Relaxed crystal structures

GaAl3As4 (P-4m2), relaxed in r2SCAN+rVV10:
{"group": "P-4m2", "cell": {"a": 4.004, "c": 11.313}, "sites": [["Ga", "1a", 0, 0, 0], ["Al", "2f", 0.5, 0.5, 0.2496], ["Al", "1d", 0, 0, 0.5], ["As", "2g", 0, 0.5, 0.125], ["As", "2g", 0, 0.5, 0.6252]]}

GaAl4As5 (Cc), relaxed in r2SCAN+rVV10:
{"group": "Cc", "cell": {"a": 13.745, "b": 6.914, "c": 10.343, "beta": 112.61}, "sites": [["Ga", "4a", 0, 0.3332, 0], ["Al", "4a", 0.2002, 0.334, 0.3993], ["Al", "4a", 0.4005, 0.3331, 0.8], ["Al", "4a", 0.6002, 0.3329, 0.1999], ["Al", "4a", 0.8003, 0.3334, 0.5999], ["As", "4a", 0.8504, 0.333, 0.0745], ["As", "4a", 0.0509, 0.3337, 0.4747], ["As", "4a", 0.2509, 0.3329, 0.8746], ["As", "4a", 0.4507, 0.3333, 0.2748], ["As", "4a", 0.6506, 0.3338, 0.6744]]}

InAl4As5 (Cc), relaxed in r2SCAN+rVV10:
{"group": "Cc", "cell": {"a": 13.936, "b": 7.012, "c": 10.495, "beta": 112.6}, "sites": [["In", "4a", 0, 0.3326, 0], ["Al", "4a", 0.2001, 0.3309, 0.4027], ["Al", "4a", 0.3967, 0.336, 0.8], ["Al", "4a", 0.6026, 0.3358, 0.1998], ["Al", "4a", 0.8001, 0.3305, 0.5978], ["As", "4a", 0.844, 0.3353, 0.0803], ["As", "4a", 0.0508, 0.3147, 0.4723], ["As", "4a", 0.2481, 0.3376, 0.8749], ["As", "4a", 0.4489, 0.3418, 0.262], ["As", "4a", 0.66, 0.338, 0.6849]]}

InAl4As5 (C2), relaxed in r2SCAN+rVV10:
{"group": "C2", "cell": {"a": 12.827, "b": 5.743, "c": 12.856, "beta": 89.94}, "sites": [["In", "4c", 0.1494, 0.75, 0.0524], ["Al", "4c", 0.4515, 0.7498, 0.1571], ["Al", "4c", 0.7516, 0.748, 0.2583], ["Al", "4c", 0.0507, 0.7469, 0.3539], ["Al", "4c", 0.3509, 0.7462, 0.4505], ["As", "2a", 0, 0.0349, 0], ["As", "4c", 0.3064, 0.0042, 0.1129], ["As", "4c", 0.6002, 0.9864, 0.2112], ["As", "4c", 0.9018, -0.0049, 0.3033], ["As", "4c", 0.2005, -0.0071, 0.4035], ["As", "2b", 0, 0.495, 0.5]]}
